Relaxed structures from a DFT study of these cases:
- butyl(dimethylamino)dimethylsilane adsorbed on amorphous SiO2 with 4.1 OH per nm²
- the reaction SiMe2(nBu)(NMe2) → SiC8H21N(H)* (in which the surface's O-H bond parts, with what it took from the surface in brackets; SiMe2(nBu)(NMe2) = butyl(dimethylamino)dimethylsilane) on amorphous SiO2 with 4.1 OH per nm²
- the reaction O-H* + SiMe2(nBu)(NMe2) → O-SiMe2(nBu)* + HNMe2 (SiMe2(nBu)(NMe2) = butyl(dimethylamino)dimethylsilane) on amorphous SiO2 with 4.1 OH per nm²

They can include metastable forms and reference structures, such as a clean host or a free molecule. Learned potentials proposed many of the starting structures, and made any amorphous part.

A slab (C8H33NO60Si30), relaxed in r2SCAN+rVV10 with the first 34 atoms held:
132
Lattice="12.0481 0 0 -0.1842 12.0409 0 0 0 32.5" pbc="T T F"
H 6.495 8.504 6
H 1.397 2.37 6.221
H 5.891 4.253 6.189
H 11.44 11.547 6.236
O 0.269 11.59 6.618
O 0.771 2.226 6.933
O 8.161 3.645 7.092
H 10.634 4.226 7.212
Si 6.606 3.958 7.436
Si 6.571 8.685 7.449
Si 0.771 0.764 7.654
O 7.192 10.182 7.744
H 2.94 4.14 7.884
Si 9.444 3.98 8.027
O 5.941 2.668 8.148
O 7.549 7.546 8.092
O 5.076 8.57 8.086
O 2.237 0.405 8.21
O 6.488 5.182 8.481
O 9.145 0.083 8.704
O 11.695 0.874 8.784
O 9.067 5.368 8.81
O 3.884 10.753 8.875
O 9.703 2.679 8.951
Si 7.654 6.183 8.968
Si 7.948 10.878 9
Si 3.326 0.06 9.346
Si 10.2 1.178 9.301
Si 4.285 9.267 9.312
O 8.806 9.659 9.647
O 2.968 8.441 9.835
O 6.863 11.426 10.101
O 5.329 9.28 10.562
O 2.308 11.819 10.685
Si 3.02 4.296 9.331
O 3.024 5.893 9.458
O 4.469 1.164 9.661
Si 5.367 2.512 9.665
O 4.386 3.743 9.993
O 1.81 3.604 10.164
O 7.317 6.421 10.534
Si 2.852 7.02 10.57
O 6.545 2.612 10.781
O 10.367 1.102 10.9
Si 9.188 9.469 11.219
O 1.408 6.781 11.271
O 10.669 10.007 11.51
O 11.733 3.281 11.56
O 4.132 7.031 11.582
Si 1.298 3.321 11.676
O 9.002 7.953 11.711
Si 7.114 11.498 11.705
O 9.048 3.183 11.779
Si 10.456 2.363 11.922
Si 4.971 8.397 11.91
O 8.001 0.859 12.006
Si 7.617 2.426 11.987
Si 7.664 7.067 11.969
Si 2.007 0.289 12.136
O 8.16 10.347 12.107
O 1.96 1.925 12.227
O 0.328 11.805 12.371
O 6.41 7.981 12.498
O 1.691 4.581 12.659
Si 1.165 6.134 12.745
O 5.873 11.376 12.739
Si 11.418 10.594 12.814
O 3.99 9.264 12.854
O 7.949 6.018 13.154
O 11.709 6.182 13.34
O 2.757 11.627 13.269
O 10.729 1.824 13.411
O 0.25 9.35 13.358
O 7.074 2.74 13.468
O 1.972 7.185 13.707
H 3.943 5.022 13.755
Si 3.381 10.283 13.95
O 10.372 11.242 13.894
H 5.525 4.41 14.219
Si 1.173 8.465 14.36
Si 5.958 11.33 14.391
Si 10.266 0.715 14.491
C 4.676 5.004 14.564
H 8.018 10.458 14.554
H 5.016 6.03 14.722
Si 8.289 6.371 14.725
O 9.705 7.192 14.726
O 8.713 0.99 14.793
H 2.847 2.493 14.807
Si 7.363 1.928 14.886
Si 11.199 6.606 14.857
O 2.3 9.5 14.884
O 7.125 10.305 14.882
O 4.574 10.711 14.935
O 6.206 0.777 14.989
H 7.077 8.25 15.126
O 7.14 7.316 15.376
O 0.155 7.782 15.417
O 8.537 5.063 15.604
H 4.116 1.862 15.809
C 3.257 2.543 15.823
H 7.991 4.199 15.757
H 1.922 0.164 15.864
O 11.059 0.899 15.885
O 11.288 5.345 15.859
H 11.939 0.528 15.978
H 10.419 4.923 15.986
O 7.312 2.955 16.074
Si 3.902 4.275 16.077
H 1.716 5.349 16.382
H 1.232 2.538 16.565
H 6.121 3.604 16.709
C 2.189 2.076 16.827
C 2.038 0.554 16.886
C 2.674 5.393 16.906
H 6.015 6.058 16.893
H 3.007 6.433 16.903
H 4.156 0.074 17.064
N 5.319 4.087 17.27
H 1.128 0.304 17.444
H 2.904 10.808 17.533
C 3.026 11.891 17.559
C 5.856 5.39 17.737
H 2.415 2.427 17.84
H 2.47 5.1 17.939
H 4.807 2.199 18.058
H 6.813 5.221 18.23
C 5.078 3.187 18.42
H 5.155 5.842 18.44
H 3.284 0.158 18.606
H 5.996 3.11 19.003
H 4.281 3.583 19.05

A slab (C8H33NO60Si30), relaxed in r2SCAN+rVV10 with the first 34 atoms held:
132
Lattice="12.0481 0 0 -0.1842 12.0409 0 0 0 32.5" pbc="T T F"
H 6.495 8.504 6
H 1.397 2.37 6.221
H 5.891 4.253 6.189
H 11.44 11.547 6.236
O 0.269 11.59 6.618
O 0.771 2.226 6.933
O 8.161 3.645 7.092
H 10.634 4.226 7.212
Si 6.606 3.958 7.436
Si 6.571 8.685 7.449
Si 0.771 0.764 7.654
O 7.192 10.182 7.744
H 2.94 4.14 7.884
Si 9.444 3.98 8.027
O 5.941 2.668 8.148
O 7.549 7.546 8.092
O 5.076 8.57 8.086
O 2.237 0.405 8.21
O 6.488 5.182 8.481
O 9.145 0.083 8.704
O 11.695 0.874 8.784
O 9.067 5.368 8.81
O 3.884 10.753 8.875
O 9.703 2.679 8.951
Si 7.654 6.183 8.968
Si 7.948 10.878 9
Si 3.326 0.06 9.346
Si 10.2 1.178 9.301
Si 4.285 9.267 9.312
O 8.806 9.659 9.647
O 2.968 8.441 9.835
O 6.863 11.426 10.101
O 5.329 9.28 10.562
O 2.308 11.819 10.685
Si 3.018 4.298 9.331
O 3.005 5.894 9.466
O 4.469 1.167 9.661
Si 5.367 2.516 9.671
O 4.389 3.752 9.988
O 1.814 3.595 10.16
O 7.319 6.419 10.535
Si 2.846 7.023 10.579
O 6.527 2.618 10.815
O 10.35 1.091 10.901
Si 9.198 9.468 11.214
O 1.404 6.792 11.292
O 11.73 3.276 11.533
O 10.685 9.994 11.494
O 4.13 7.032 11.583
Si 1.295 3.314 11.67
O 8.998 7.957 11.715
Si 7.113 11.49 11.702
O 9.046 3.181 11.763
Si 10.454 2.364 11.907
Si 4.959 8.403 11.912
O 7.971 0.859 12.038
Si 7.617 2.432 12.008
Si 7.65 7.08 11.966
Si 2.015 0.29 12.14
O 8.186 10.362 12.105
O 1.956 1.924 12.224
O 0.334 11.801 12.361
O 6.406 8.003 12.489
O 1.668 4.576 12.654
O 5.868 11.316 12.719
Si 1.165 6.13 12.761
Si 11.439 10.58 12.795
O 3.967 9.261 12.851
O 7.923 6.047 13.172
O 0.268 9.332 13.328
O 2.766 11.629 13.269
O 10.733 1.833 13.396
O 11.705 6.164 13.374
O 7.163 2.751 13.527
O 1.962 7.179 13.729
H 3.997 4.644 13.79
O 10.391 11.213 13.884
Si 3.378 10.285 13.958
Si 1.178 8.472 14.36
H 8.021 10.36 14.432
Si 5.976 11.263 14.368
Si 10.348 0.697 14.473
H 5.598 4.419 14.492
C 4.613 4.855 14.669
H 4.738 5.94 14.73
Si 8.216 6.474 14.728
O 9.673 7.222 14.73
O 8.8 0.951 14.836
O 7.153 10.238 14.836
O 6.285 0.706 14.947
Si 7.429 1.844 14.876
Si 11.169 6.655 14.853
O 2.294 9.506 14.891
O 4.59 10.678 14.934
H 3.25 2.11 15.14
H 7.027 8.359 15.132
H 1.551 4.507 15.436
O 7.086 7.417 15.361
O 0.127 7.82 15.415
O 8.335 5.132 15.642
O 11.322 0.939 15.738
H 1.954 0.113 15.931
O 11.069 5.411 15.896
H 9.238 4.973 15.966
H 7.524 3.7 16.075
H 4.57 1.822 16.238
C 3.604 2.327 16.159
O 7.31 2.752 16.182
Si 3.833 4.184 16.234
H 11.895 5.02 16.211
H 2.081 6 16.248
H 11.571 0.211 16.311
C 2.089 4.911 16.303
C 2.375 0.239 16.936
H 3.147 11.749 16.932
H 1.652 2.242 17.106
C 2.618 1.727 17.166
H 1.589 4.602 17.226
H 4.486 6.682 17.164
N 4.727 4.644 17.625
H 1.01 10.623 17.723
C 4.982 6.044 17.9
H 6.054 6.276 17.855
C 1.266 11.656 17.973
H 0.523 0.189 18.084
H 2.982 1.882 18.188
H 5.214 2.717 18.292
C 5.365 3.759 18.571
H 6.45 3.929 18.609
H 4.614 6.33 18.895
H 1.734 11.646 18.96
H 4.971 3.908 19.587

A slab (C8H33NO60Si30), relaxed in r2SCAN+rVV10 with the first 34 atoms held:
132
Lattice="12.0481 0 0 -0.1842 12.0409 0 0 0 32.5" pbc="T T F"
H 6.495 8.504 6
H 1.397 2.37 6.221
H 5.891 4.253 6.189
H 11.44 11.547 6.236
O 0.269 11.59 6.618
O 0.771 2.226 6.933
O 8.161 3.645 7.092
H 10.634 4.226 7.212
Si 6.606 3.958 7.436
Si 6.571 8.685 7.449
Si 0.771 0.764 7.654
O 7.192 10.182 7.744
H 2.94 4.14 7.884
Si 9.444 3.98 8.027
O 5.941 2.668 8.148
O 7.549 7.546 8.092
O 5.076 8.57 8.086
O 2.237 0.405 8.21
O 6.488 5.182 8.481
O 9.145 0.083 8.704
O 11.695 0.874 8.784
O 9.067 5.368 8.81
O 3.884 10.753 8.875
O 9.703 2.679 8.951
Si 7.654 6.183 8.968
Si 7.948 10.878 9
Si 3.326 0.06 9.346
Si 10.2 1.178 9.301
Si 4.285 9.267 9.312
O 8.806 9.659 9.647
O 2.968 8.441 9.835
O 6.863 11.426 10.101
O 5.329 9.28 10.562
O 2.308 11.819 10.685
Si 3.012 4.29 9.329
O 3.013 5.886 9.459
O 4.473 1.162 9.662
Si 5.366 2.514 9.669
O 4.379 3.742 9.991
O 1.798 3.581 10.143
O 7.323 6.42 10.536
Si 2.85 7.019 10.567
O 6.533 2.627 10.804
O 10.354 1.097 10.904
Si 9.196 9.468 11.212
O 1.398 6.8 11.256
O 10.686 9.993 11.475
O 11.732 3.271 11.575
O 4.132 7.027 11.575
Si 1.301 3.313 11.664
O 9 7.958 11.719
Si 7.107 11.489 11.704
O 9.047 3.176 11.793
Si 10.454 2.355 11.929
Si 4.964 8.397 11.911
O 7.965 0.861 12.029
Si 7.608 2.434 12.007
Si 7.66 7.073 11.97
Si 2.009 0.286 12.14
O 8.179 10.358 12.103
O 1.957 1.921 12.221
O 0.328 11.796 12.368
O 6.406 7.983 12.499
O 1.709 4.59 12.613
Si 1.172 6.133 12.722
O 5.867 11.322 12.729
O 3.974 9.259 12.848
Si 11.429 10.57 12.786
O 7.957 6.028 13.16
O 11.721 6.159 13.333
O 0.248 9.323 13.33
O 2.762 11.626 13.267
O 10.724 1.806 13.42
O 7.111 2.754 13.513
O 1.972 7.184 13.689
O 10.346 11.191 13.849
Si 3.37 10.278 13.952
Si 1.176 8.46 14.345
H 7.983 10.346 14.438
Si 5.948 11.272 14.382
Si 10.275 0.656 14.458
Si 8.302 6.381 14.723
O 9.735 7.157 14.75
O 8.72 0.921 14.783
H 2.184 3.475 14.806
Si 7.367 1.846 14.863
Si 11.236 6.575 14.859
O 2.282 9.502 14.878
O 7.122 10.252 14.864
O 4.565 10.678 14.942
O 6.205 0.729 14.95
H 0.54 2.846 14.991
H 3.352 5.743 15.076
H 7.01 8.179 15.18
H 4.319 4.307 15.442
O 7.147 7.253 15.423
O 0.163 7.78 15.409
C 1.485 3.027 15.508
O 8.501 5.002 15.569
O 11.195 0.837 15.78
H 1.88 2.056 15.827
O 11.248 5.307 15.841
H 9.427 4.872 15.855
C 3.849 5.193 15.876
H 7.635 3.666 16.066
H 0.1 4.852 16.143
O 7.292 2.753 16.174
H 4.655 5.831 16.252
H 11.144 0.164 16.46
N 1.263 3.934 16.646
H 4.727 2.489 17.081
H 11.546 2.968 17.277
Si 2.711 4.769 17.289
H 1.55 6.957 17.458
H 6.098 0.381 17.592
H 3.27 1.71 17.664
C 0.465 3.266 17.688
C 4.117 2.332 17.977
H 0.964 2.366 18.067
C 2.097 6.308 18.144
H 4.433 11.632 18.123
C 5.446 0.222 18.453
C 3.61 3.674 18.516
H 0.292 3.949 18.52
H 2.942 6.876 18.541
H 4.465 4.259 18.885
C 4.944 1.553 18.995
H 1.436 6.079 18.984
H 5.826 11.709 19.205
H 5.795 2.171 19.301
H 2.975 3.508 19.395
H 4.342 1.39 19.896

A slab (C8H33NO60Si30), relaxed in r2SCAN+rVV10 with the first 34 atoms held:
132
Lattice="12.0481 0 0 -0.1842 12.0409 0 0 0 32.5" pbc="T T F"
H 6.495 8.504 6
H 1.397 2.37 6.221
H 5.891 4.253 6.189
H 11.44 11.547 6.236
O 0.269 11.59 6.618
O 0.771 2.226 6.933
O 8.161 3.645 7.092
H 10.634 4.226 7.212
Si 6.606 3.958 7.436
Si 6.571 8.685 7.449
Si 0.771 0.764 7.654
O 7.192 10.182 7.744
H 2.94 4.14 7.884
Si 9.444 3.98 8.027
O 5.941 2.668 8.148
O 7.549 7.546 8.092
O 5.076 8.57 8.086
O 2.237 0.405 8.21
O 6.488 5.182 8.481
O 9.145 0.083 8.704
O 11.695 0.874 8.784
O 9.067 5.368 8.81
O 3.884 10.753 8.875
O 9.703 2.679 8.951
Si 7.654 6.183 8.968
Si 7.948 10.878 9
Si 3.326 0.06 9.346
Si 10.2 1.178 9.301
Si 4.285 9.267 9.312
O 8.806 9.659 9.647
O 2.968 8.441 9.835
O 6.863 11.426 10.101
O 5.329 9.28 10.562
O 2.308 11.819 10.685
Si 3.018 4.296 9.33
O 3.001 5.891 9.469
O 4.47 1.166 9.661
Si 5.368 2.516 9.672
O 4.389 3.751 9.988
O 1.813 3.586 10.153
O 7.315 6.419 10.534
Si 2.845 7.023 10.579
O 6.526 2.62 10.819
O 10.351 1.09 10.901
Si 9.197 9.466 11.214
O 1.402 6.798 11.29
O 11.728 3.275 11.532
O 10.684 9.988 11.492
O 4.13 7.032 11.582
Si 1.294 3.312 11.664
O 8.995 7.954 11.712
Si 7.112 11.488 11.703
O 9.047 3.179 11.764
Si 10.455 2.362 11.907
Si 4.957 8.404 11.912
O 7.972 0.857 12.034
Si 7.618 2.43 12.009
Si 7.647 7.08 11.964
Si 2.011 0.287 12.14
O 8.184 10.359 12.104
O 1.951 1.922 12.223
O 0.332 11.792 12.355
O 6.404 8.003 12.49
O 1.67 4.577 12.641
O 5.869 11.318 12.724
Si 1.164 6.128 12.755
Si 11.439 10.572 12.794
O 3.963 9.262 12.85
O 7.918 6.043 13.167
O 0.262 9.321 13.33
O 2.758 11.628 13.274
O 10.737 1.83 13.396
O 11.7 6.162 13.357
O 7.174 2.745 13.533
O 1.96 7.171 13.731
H 4.129 4.165 13.763
O 10.392 11.208 13.881
Si 3.37 10.282 13.959
Si 1.172 8.463 14.363
Si 5.966 11.264 14.374
Si 10.351 0.691 14.468
H 4.417 5.759 14.464
H 8.016 10.374 14.486
H 5.626 4.487 14.634
C 4.552 4.686 14.627
Si 8.21 6.467 14.724
O 9.663 7.223 14.723
O 8.798 0.92 14.828
Si 11.156 6.643 14.836
O 7.134 10.232 14.85
Si 7.438 1.833 14.877
O 2.285 9.501 14.891
O 4.577 10.685 14.935
O 6.281 0.709 14.951
H 7 8.338 15.133
H 1.461 3.978 15.337
O 7.072 7.398 15.362
O 0.122 7.797 15.411
H 3.578 1.845 15.527
O 8.338 5.124 15.635
O 11.338 0.943 15.725
H 9.253 4.964 15.931
O 11.038 5.382 15.857
H 1.791 5.651 15.862
H 7.579 3.686 16.074
C 1.919 4.597 16.115
H 11.847 4.904 16.084
O 7.359 2.739 16.188
Si 3.746 4.158 16.235
H 11.362 0.313 16.446
C 3.852 2.31 16.485
H 4.893 2.025 16.652
H 2.551 11.83 16.739
H 1.44 4.399 17.079
H 3.393 6.788 17.108
H 5.147 6.952 17.279
H 1.918 2.048 17.412
H 4.967 12.017 17.436
C 2.957 1.749 17.593
N 4.378 4.995 17.607
C 3.01 0.224 17.707
C 4.259 6.441 17.676
H 6.464 4.95 18.024
C 4.184 11.731 18.14
H 4.182 10.641 18.198
H 5.601 3.429 18.291
C 5.513 4.512 18.367
H 2.065 11.932 18.422
H 3.238 2.193 18.556
H 4.12 6.766 18.715
H 4.643 0.08 19.123
H 5.399 4.772 19.427

A slab (C8H33NO60Si30), relaxed in r2SCAN+rVV10 with the first 34 atoms held:
132
Lattice="12.0481 0 0 -0.1842 12.0409 0 0 0 32.5" pbc="T T F"
H 6.495 8.504 6
H 1.397 2.37 6.221
H 5.891 4.253 6.189
H 11.44 11.547 6.236
O 0.269 11.59 6.618
O 0.771 2.226 6.933
O 8.161 3.645 7.092
H 10.634 4.226 7.212
Si 6.606 3.958 7.436
Si 6.571 8.685 7.449
Si 0.771 0.764 7.654
O 7.192 10.182 7.744
H 2.94 4.14 7.884
Si 9.444 3.98 8.027
O 5.941 2.668 8.148
O 7.549 7.546 8.092
O 5.076 8.57 8.086
O 2.237 0.405 8.21
O 6.488 5.182 8.481
O 9.145 0.083 8.704
O 11.695 0.874 8.784
O 9.067 5.368 8.81
O 3.884 10.753 8.875
O 9.703 2.679 8.951
Si 7.654 6.183 8.968
Si 7.948 10.878 9
Si 3.326 0.06 9.346
Si 10.2 1.178 9.301
Si 4.285 9.267 9.312
O 8.806 9.659 9.647
O 2.968 8.441 9.835
O 6.863 11.426 10.101
O 5.329 9.28 10.562
O 2.308 11.819 10.685
Si 3.015 4.297 9.331
O 2.999 5.893 9.467
O 4.469 1.167 9.662
Si 5.366 2.517 9.671
O 4.386 3.752 9.987
O 1.811 3.591 10.159
O 7.319 6.42 10.535
Si 2.844 7.023 10.579
O 6.527 2.623 10.813
O 10.346 1.085 10.901
Si 9.198 9.471 11.215
O 1.403 6.793 11.293
O 11.728 3.263 11.537
O 10.683 10 11.501
O 4.132 7.029 11.579
Si 1.292 3.311 11.669
O 8.999 7.958 11.713
Si 7.111 11.488 11.703
O 9.047 3.175 11.768
Si 10.452 2.352 11.913
Si 4.959 8.402 11.91
O 7.961 0.86 12.041
Si 7.613 2.434 12.008
Si 7.651 7.082 11.966
Si 2.018 0.289 12.14
O 8.187 10.364 12.105
O 1.96 1.924 12.226
O 0.337 11.802 12.365
O 6.407 8.005 12.488
O 1.662 4.575 12.651
O 5.867 11.308 12.721
Si 1.161 6.129 12.761
O 3.962 9.257 12.847
Si 11.438 10.584 12.802
O 7.919 6.048 13.171
O 0.267 9.333 13.331
O 2.767 11.626 13.271
O 10.733 1.817 13.4
O 11.7 6.164 13.372
O 7.151 2.76 13.523
H 4.008 4.524 13.747
O 1.959 7.177 13.73
O 10.408 11.224 13.902
Si 3.377 10.279 13.957
Si 1.174 8.469 14.363
Si 5.972 11.265 14.37
Si 10.33 0.701 14.497
H 5.599 4.444 14.499
H 8.041 10.412 14.529
C 4.581 4.813 14.632
H 4.624 5.906 14.649
Si 8.209 6.475 14.728
O 9.666 7.222 14.727
O 8.779 0.962 14.831
O 6.265 0.715 14.936
Si 7.409 1.854 14.874
Si 11.161 6.654 14.851
O 2.292 9.502 14.891
O 7.148 10.249 14.856
O 4.59 10.67 14.933
H 3.178 2.092 15.086
H 7.026 8.362 15.134
H 1.525 4.514 15.401
O 7.077 7.419 15.356
O 0.122 7.816 15.414
O 8.323 5.133 15.642
H 1.895 0.071 15.876
O 11.17 0.925 15.854
O 11.056 5.406 15.89
H 12.013 0.49 15.998
H 9.226 4.969 15.965
C 3.542 2.292 16.105
H 7.5 3.707 16.078
H 4.501 1.771 16.17
O 7.283 2.759 16.18
Si 3.801 4.146 16.197
H 11.879 5.01 16.205
C 2.066 4.889 16.278
H 2.069 5.98 16.252
C 2.314 0.204 16.886
H 3.09 11.72 16.855
C 2.559 1.692 17.115
H 1.597 2.216 17.071
H 4.533 6.622 17.122
H 1.559 4.562 17.192
N 4.713 4.579 17.585
H 1.019 10.556 17.699
C 4.961 5.973 17.89
H 6.036 6.189 17.927
C 1.232 11.601 17.936
H 0.462 0.085 18.039
H 2.93 1.837 18.136
H 5.172 2.64 18.238
C 5.294 3.675 18.551
H 6.372 3.854 18.657
H 4.525 6.262 18.857
H 1.715 11.626 18.915
H 4.838 3.795 19.545

A slab (H12O60Si29), relaxed in r2SCAN+rVV10 with the first 34 atoms held:
101
Lattice="12.0481 0 0 -0.1842 12.0409 0 0 0 32.5" pbc="T T F"
H 6.495 8.504 6
H 1.397 2.37 6.221
H 5.891 4.253 6.189
H 11.44 11.547 6.236
O 0.269 11.591 6.618
O 0.771 2.226 6.933
O 8.161 3.645 7.092
H 10.633 4.226 7.212
Si 6.606 3.958 7.436
Si 6.571 8.685 7.449
Si 0.771 0.764 7.654
O 7.192 10.182 7.744
H 2.94 4.14 7.884
Si 9.444 3.98 8.027
O 5.941 2.668 8.148
O 7.549 7.546 8.092
O 5.076 8.57 8.086
O 2.237 0.405 8.21
O 6.488 5.182 8.481
O 9.145 0.083 8.704
O 11.695 0.874 8.784
O 9.067 5.368 8.81
O 3.884 10.753 8.875
O 9.703 2.679 8.951
Si 7.654 6.183 8.968
Si 7.948 10.878 9.001
Si 3.326 0.06 9.347
Si 10.2 1.178 9.301
Si 4.285 9.267 9.312
O 8.806 9.659 9.647
O 2.968 8.441 9.835
O 6.863 11.426 10.101
O 5.329 9.28 10.562
O 2.308 11.819 10.685
Si 3.012 4.298 9.331
O 3.004 5.894 9.467
O 4.471 1.166 9.661
Si 5.363 2.519 9.667
O 4.384 3.752 9.985
O 1.808 3.59 10.156
O 7.331 6.403 10.545
Si 2.842 7.023 10.579
O 6.53 2.637 10.802
O 10.36 1.096 10.9
Si 9.195 9.474 11.217
O 1.403 6.792 11.293
O 10.686 9.985 11.495
O 11.736 3.279 11.553
O 4.128 7.035 11.582
Si 1.304 3.315 11.674
O 8.996 7.961 11.719
Si 7.113 11.502 11.703
O 9.057 3.194 11.754
Si 10.46 2.366 11.908
Si 4.957 8.405 11.911
O 7.981 0.874 12.003
Si 7.625 2.445 11.984
Si 7.653 7.083 11.969
Si 2.01 0.286 12.139
O 8.18 10.369 12.104
O 1.953 1.918 12.218
O 0.333 11.788 12.358
O 6.405 8 12.482
O 1.696 4.576 12.646
O 5.872 11.37 12.734
Si 1.175 6.121 12.762
Si 11.451 10.557 12.796
O 3.983 9.272 12.856
O 7.925 6.084 13.215
O 0.275 9.311 13.333
O 2.76 11.627 13.269
O 10.714 1.826 13.401
O 11.713 6.157 13.365
O 7.169 2.764 13.505
O 1.979 7.166 13.728
O 10.4 11.192 13.882
Si 3.373 10.287 13.96
Si 1.189 8.451 14.369
Si 5.942 11.339 14.385
Si 10.321 0.671 14.451
H 8.032 10.586 14.589
O 8.742 0.85 14.748
Si 8.206 6.612 14.737
Si 7.44 1.845 14.842
O 9.719 7.193 14.758
Si 11.214 6.602 14.875
O 2.296 9.501 14.89
O 7.142 10.347 14.878
O 4.573 10.714 14.938
O 6.223 0.79 14.968
H 7.122 8.607 15.113
O 7.155 7.657 15.333
O 0.153 7.788 15.424
O 11.238 0.942 15.753
O 8.125 5.33 15.768
H 7.699 3.725 15.936
O 11.318 5.372 15.913
H 10.581 4.762 15.993
O 7.528 2.783 16.129
H 11.259 0.3 16.463
H 7.806 5.617 16.631

A slab (C6H26O60Si30), relaxed in r2SCAN+rVV10 with the first 34 atoms held:
122
Lattice="12.0481 0 0 -0.1842 12.0409 0 0 0 32.5" pbc="T T F"
H 6.495 8.504 6
H 1.397 2.37 6.221
H 5.891 4.253 6.189
H 11.44 11.547 6.236
O 0.269 11.591 6.618
O 0.771 2.226 6.933
O 8.161 3.645 7.092
H 10.633 4.226 7.212
Si 6.606 3.958 7.436
Si 6.571 8.685 7.449
Si 0.771 0.764 7.654
O 7.192 10.182 7.744
H 2.94 4.14 7.884
Si 9.444 3.98 8.027
O 5.941 2.668 8.148
O 7.549 7.546 8.092
O 5.076 8.57 8.086
O 2.237 0.405 8.21
O 6.488 5.182 8.481
O 9.145 0.083 8.704
O 11.695 0.874 8.784
O 9.067 5.368 8.81
O 3.884 10.753 8.875
O 9.703 2.679 8.951
Si 7.654 6.183 8.968
Si 7.948 10.878 9.001
Si 3.326 0.06 9.347
Si 10.2 1.178 9.301
Si 4.285 9.267 9.312
O 8.806 9.659 9.647
O 2.968 8.441 9.835
O 6.863 11.426 10.101
O 5.329 9.28 10.562
O 2.308 11.819 10.685
Si 3.015 4.299 9.331
O 3.01 5.894 9.465
O 4.471 1.165 9.662
Si 5.364 2.516 9.669
O 4.386 3.749 9.988
O 1.809 3.594 10.158
O 7.309 6.427 10.529
Si 2.849 7.022 10.579
O 6.526 2.621 10.815
O 10.347 1.095 10.903
Si 9.203 9.468 11.212
O 1.411 6.785 11.292
O 10.691 9.989 11.488
O 11.733 3.276 11.551
O 4.137 7.032 11.579
Si 1.302 3.317 11.673
O 9 7.956 11.707
Si 7.111 11.483 11.703
O 9.044 3.178 11.77
Si 10.457 2.364 11.914
Si 4.963 8.403 11.913
Si 7.615 2.434 12.004
Si 7.654 7.081 11.959
Si 2.008 0.282 12.14
O 7.957 0.858 12.051
O 8.187 10.359 12.102
O 1.953 1.917 12.216
O 0.33 11.791 12.372
O 6.41 7.998 12.496
O 1.698 4.573 12.651
O 5.868 11.305 12.723
Si 1.178 6.123 12.765
Si 11.434 10.565 12.802
O 3.973 9.263 12.853
O 7.94 6.023 13.134
O 0.255 9.319 13.342
O 2.765 11.628 13.269
O 10.721 1.827 13.405
O 11.72 6.152 13.366
O 7.153 2.758 13.53
O 1.975 7.174 13.73
O 10.353 11.204 13.856
Si 3.364 10.278 13.958
Si 1.173 8.456 14.372
Si 5.958 11.248 14.371
Si 10.335 0.672 14.468
H 8.004 10.334 14.473
Si 8.281 6.38 14.698
O 9.701 7.181 14.722
O 8.783 0.948 14.841
Si 7.412 1.818 14.848
O 6.247 0.709 14.937
H 1.987 2.365 14.854
Si 11.202 6.602 14.872
O 2.284 9.503 14.888
O 7.128 10.234 14.865
O 4.568 10.685 14.942
H 6.999 8.177 15.191
O 7.117 7.241 15.402
O 0.142 7.786 15.424
H 0.729 3.436 15.502
O 8.576 5.029 15.528
H 2.95 4.598 15.56
H 4.398 2.621 15.721
C 1.641 2.887 15.749
H 7.962 4.283 15.658
O 11.277 0.763 15.771
H 11.748 1.584 15.939
O 11.267 5.357 15.898
H 10.393 4.949 16.019
O 7.336 2.792 16.122
C 2.716 3.818 16.294
H 1.419 2.126 16.506
C 3.983 3.046 16.643
H 5.281 4.781 16.805
H 2.34 4.334 17.184
H 3.707 2.185 17.264
C 5.045 3.872 17.374
Si 6.635 2.941 17.649
H 5.696 0.648 17.69
H 8.016 4.901 18.244
C 6.368 1.231 18.322
H 4.65 4.219 18.336
H 7.314 0.688 18.398
H 8.813 3.399 18.723
C 7.848 3.909 18.666
H 5.932 1.274 19.323
H 7.479 4.037 19.686
